Relaxed structures: Fm-3m Li2O(111) on P-3m1 MgO2H2(0001)

1 cell of Li2O(111) on 1 of MgO2H2(0001), with [01-1] along [11-20]; the film is strained by −3.4% and −3.4% in the plane and +1.8% along its normal. The learned potential PET-MAD placed the film on the substrate, for up to three pairs of terminations. DFT then relaxed up to 6 Å on each side of the interface, with the rest of the substrate held and the rest of the film rigid, and the same atoms of each slab alone.

The strained slab of Fm-3m Li2O(111) alone (14 Li and 7 O atoms), relaxed in r2SCAN+rVV10:
21
Lattice="3.1197 0 0 -1.5599 2.7018 0 0 0 30.72" pbc="T T F"
Li 2 1.173 6.672
O 0.44 2.074 7.325
Li 0.44 0.273 8.002
Li 0.44 2.074 9.335
O 0.44 0.273 10.007
Li 1.999 1.173 10.681
Li 0.439 0.274 12.003
O 1.998 1.174 12.678
Li 0.439 2.075 13.352
Li 1.999 1.175 14.685
O 0.439 2.075 15.359
Li 0.439 0.274 16.034
Li 0.439 2.075 17.366
O 0.439 0.274 18.041
Li 1.999 1.175 18.715
Li 0.441 0.274 20.029
O 2.002 1.177 20.687
Li 0.441 2.075 21.363
Li 2.002 1.176 22.687
O 0.441 2.077 23.36
Li 0.442 0.275 24.015
